Relaxed structures from a DFT study of one Ni atom on free-standing monolayer h-BN with a single B vacancy whose 3 rim atoms are replaced by O

They can include metastable forms and reference structures, such as a clean host or a free molecule. Learned potentials proposed many of the starting structures, and made any amorphous part.

A slab (B35N33NiO3, net moment 2 μB), relaxed in r2SCAN+rVV10:
72
Lattice="14.9964 0 0 -7.4982 12.9873 0 0 0 14" pbc="T T F"
B 5.002 0.002 6.093
B 7.497 0.003 6.101
B 9.992 0.002 6.118
N 2.462 1.426 6.088
N 4.988 1.444 6.091
N 7.497 1.446 6.101
N 10.006 1.444 6.11
N 12.532 1.426 6.107
O -0.001 1.545 6.092
B -1.219 2.174 6.097
B 1.216 2.174 6.09
B 3.724 2.153 6.09
B 6.242 2.165 6.097
B 8.752 2.165 6.105
B 11.27 2.153 6.106
N -1.251 3.616 6.094
N 1.248 3.617 6.092
N 3.741 3.6 6.095
N 6.245 3.608 6.103
N 8.748 3.608 6.106
N 11.253 3.6 6.101
B -2.501 4.331 6.096
B -0.001 4.338 6.092
B 2.498 4.331 6.095
B 4.993 4.325 6.103
B 7.497 4.33 6.11
B 10.001 4.325 6.104
N -2.5 5.773 6.093
N -0.001 5.777 6.094
N 2.498 5.773 6.101
N 4.996 5.77 6.113
N 7.497 5.774 6.123
N 9.998 5.77 6.105
B -3.749 6.492 6.098
B -1.251 6.495 6.092
B 1.249 6.495 6.099
B 3.747 6.492 6.111
B 6.246 6.497 6.127
B 8.748 6.497 6.12
N -3.746 7.934 6.097
N -1.249 7.936 6.091
N 1.247 7.936 6.104
N 3.743 7.934 6.119
N 6.243 7.941 6.146
N 8.751 7.941 6.133
B -4.993 8.656 6.116
B -2.497 8.657 6.092
B -0.001 8.658 6.097
B 2.494 8.656 6.114
B 4.99 8.656 6.138
N -4.98 10.096 6.123
N -2.491 10.099 6.092
N -0.001 10.101 6.098
N 2.489 10.099 6.121
N 7.497 10.155 6.082
B -3.736 10.82 6.103
B -1.247 10.824 6.093
B 1.244 10.824 6.109
B 3.733 10.82 6.137
O -6.154 12.231 6.096
O 6.151 12.231 6.125
N -3.737 12.264 6.1
N -1.248 12.268 6.094
N 1.245 12.267 6.111
N 3.735 12.264 6.133
B -5 12.962 6.094
B 4.998 12.962 6.122
B 7.497 8.669 6.201
N 4.977 10.096 6.153
B -6.204 10.862 6.176
B 6.202 10.862 6.196
Ni 7.509 10.147 7.918

A slab (B35N33NiO3, net moment 2 μB), relaxed in r2SCAN+rVV10:
72
Lattice="14.9964 0 0 -7.4982 12.9873 0 0 0 14" pbc="T T F"
N 2.455 1.418 6.132
O -0.006 1.532 6.13
B 1.218 2.175 6.146
O -6.175 12.218 6.13
B -5.006 12.957 6.146
N 4.98 1.438 6.163
N 7.49 1.44 6.181
N 10 1.438 6.19
N 12.525 1.418 6.186
B 3.719 2.148 6.154
B 11.261 2.149 6.191
B -1.231 2.173 6.189
B 6.235 2.16 6.174
B 8.744 2.16 6.188
N -1.257 3.61 6.196
N 1.242 3.611 6.166
N 3.735 3.595 6.163
N 6.239 3.603 6.175
N 8.742 3.603 6.189
N 11.246 3.595 6.196
B -0.008 4.333 6.19
B 2.493 4.327 6.173
B 4.987 4.321 6.174
B 7.49 4.325 6.185
B 9.993 4.322 6.197
B 12.488 4.327 6.205
N -2.508 5.769 6.209
N -0.008 5.772 6.2
N 2.492 5.769 6.184
N 4.992 5.768 6.181
N 7.49 5.77 6.189
N 9.989 5.768 6.202
B -1.259 6.491 6.209
B 1.243 6.491 6.196
B 3.742 6.488 6.186
B 6.242 6.494 6.188
B 8.738 6.495 6.197
B 11.238 6.489 6.209
N -3.757 7.932 6.209
N -1.258 7.933 6.209
N 1.242 7.933 6.2
N 3.741 7.931 6.191
N 6.244 7.943 6.19
N 8.736 7.943 6.196
B 4.989 8.65 6.194
B -2.507 8.653 6.209
B -0.008 8.654 6.205
B 2.49 8.652 6.199
B 7.491 8.679 6.191
B 9.991 8.653 6.205
N -5.001 10.095 6.196
N -2.504 10.096 6.199
N -0.008 10.097 6.2
N 2.488 10.095 6.201
N 4.984 10.093 6.202
N 7.49 10.139 6.186
B -6.232 10.836 6.189
B -3.75 10.815 6.19
B -1.256 10.819 6.196
B 1.239 10.819 6.199
B 3.733 10.814 6.207
B 6.217 10.823 6.229
N -3.75 12.258 6.166
N -1.257 12.263 6.184
N 1.24 12.263 6.191
N 3.734 12.258 6.202
B -2.505 12.984 6.173
B -0.009 12.985 6.186
B 2.486 12.985 6.194
B 4.982 12.962 6.228
O 6.156 12.213 6.277
Ni 7.368 12.912 7.87

A slab (B35N33NiO3), relaxed in r2SCAN+rVV10:
72
Lattice="14.9964 0 0 -7.4982 12.9873 0 0 0 14" pbc="T T F"
O 6.153 12.211 6.04
B 7.494 0 6.248
N 7.495 1.442 6.241
N 10.004 1.439 6.218
N 12.531 1.416 6.199
B 11.265 2.147 6.217
B 6.241 2.163 6.247
B 8.749 2.162 6.231
N 6.243 3.606 6.241
N 8.746 3.605 6.231
N 11.25 3.595 6.229
B 4.993 4.325 6.248
B 7.494 4.328 6.235
B 9.997 4.323 6.232
B 12.491 4.328 6.242
N -2.506 5.77 6.245
N 4.995 5.771 6.242
N 7.494 5.773 6.231
N 9.992 5.77 6.234
B 3.746 6.492 6.249
B 6.246 6.498 6.232
B 8.741 6.497 6.233
B 11.241 6.491 6.242
N -3.755 7.934 6.245
N 3.743 7.933 6.241
N 6.247 7.946 6.22
N 8.738 7.947 6.23
B 2.493 8.654 6.246
B 4.992 8.655 6.224
B 7.492 8.684 6.218
B 9.993 8.655 6.242
N 2.489 10.096 6.233
N 4.985 10.095 6.197
N 7.491 10.145 6.2
B 1.242 10.82 6.246
B 3.735 10.816 6.207
B 6.215 10.841 6.154
N 1.243 12.264 6.24
N 3.736 12.259 6.196
B 2.492 12.984 6.223
B 4.997 12.95 6.153
B 4.999 0 6.266
N 2.463 1.423 6.267
N 4.986 1.44 6.255
O -0.004 1.532 6.346
B -1.237 2.174 6.268
B 1.23 2.18 6.318
B 3.727 2.152 6.258
N -1.254 3.609 6.255
N 1.246 3.613 6.282
N 3.739 3.599 6.256
B -0.005 4.335 6.275
B 2.498 4.331 6.267
N -0.006 5.773 6.267
N 2.496 5.771 6.26
B -1.256 6.492 6.258
B 1.246 6.493 6.264
N -1.256 7.934 6.259
N 1.243 7.934 6.258
B -2.505 8.654 6.258
B -0.006 8.656 6.26
N -5 10.098 6.255
N -2.503 10.098 6.266
N -0.007 10.099 6.258
B -6.235 10.83 6.269
B -3.748 10.817 6.274
B -1.254 10.821 6.264
O -6.174 12.219 6.346
N -3.747 12.261 6.281
N -1.253 12.264 6.258
B -4.996 12.963 6.317
Ni 0.256 0.15 7.96

A slab (B35N33NiO3), relaxed in r2SCAN+rVV10:
72
Lattice="14.9964 0 0 -7.4982 12.9873 0 0 0 14" pbc="T T F"
O 0 1.54 6.034
N 2.458 1.414 6.201
N 4.986 1.434 6.231
N 7.498 1.436 6.236
N 10.01 1.434 6.232
N 12.538 1.414 6.201
B 3.724 2.144 6.219
B 11.272 2.144 6.219
B -1.218 2.172 6.153
B 1.218 2.172 6.153
B 6.242 2.156 6.234
B 8.754 2.156 6.235
N -1.249 3.609 6.198
N 1.249 3.609 6.198
N 3.741 3.591 6.221
N 6.246 3.598 6.234
N 8.75 3.598 6.234
N 11.255 3.591 6.221
B 0 4.332 6.209
B 2.499 4.324 6.226
B 4.994 4.316 6.235
B 7.498 4.32 6.238
B 10.002 4.316 6.234
B 12.497 4.324 6.225
N -2.5 5.766 6.242
N 0 5.771 6.235
N 2.5 5.766 6.244
N 4.999 5.763 6.245
N 7.498 5.765 6.245
N 9.997 5.763 6.244
B -1.251 6.488 6.247
B 1.25 6.488 6.248
N -1.25 12.259 6.245
N 1.25 12.259 6.247
B -2.498 12.981 6.242
B 0 12.981 6.243
B 2.498 12.981 6.244
B 3.75 6.485 6.253
B 6.25 6.488 6.252
B 8.746 6.488 6.251
B 11.246 6.485 6.251
N -3.749 7.928 6.26
N -1.25 7.931 6.259
N 1.25 7.931 6.261
N 3.749 7.928 6.263
N 6.252 7.937 6.261
N 8.744 7.937 6.259
B -2.499 8.649 6.264
B 2.499 8.649 6.267
B 4.998 8.646 6.272
B 9.999 8.646 6.269
B 0 8.652 6.262
B 7.498 8.671 6.264
N -4.993 10.089 6.282
N -2.497 10.093 6.266
N 0 10.095 6.26
N 2.497 10.093 6.27
N 4.993 10.089 6.286
N 7.498 10.13 6.276
B -6.226 10.819 6.322
B -3.743 10.811 6.275
B -1.249 10.816 6.258
B 1.248 10.816 6.26
B 3.743 10.811 6.278
B 6.225 10.819 6.324
N -3.747 12.255 6.255
N 3.746 12.255 6.258
B -4.998 12.959 6.271
B 4.998 12.959 6.272
O -6.17 12.211 6.353
O 6.17 12.212 6.353
Ni 7.498 12.686 7.966
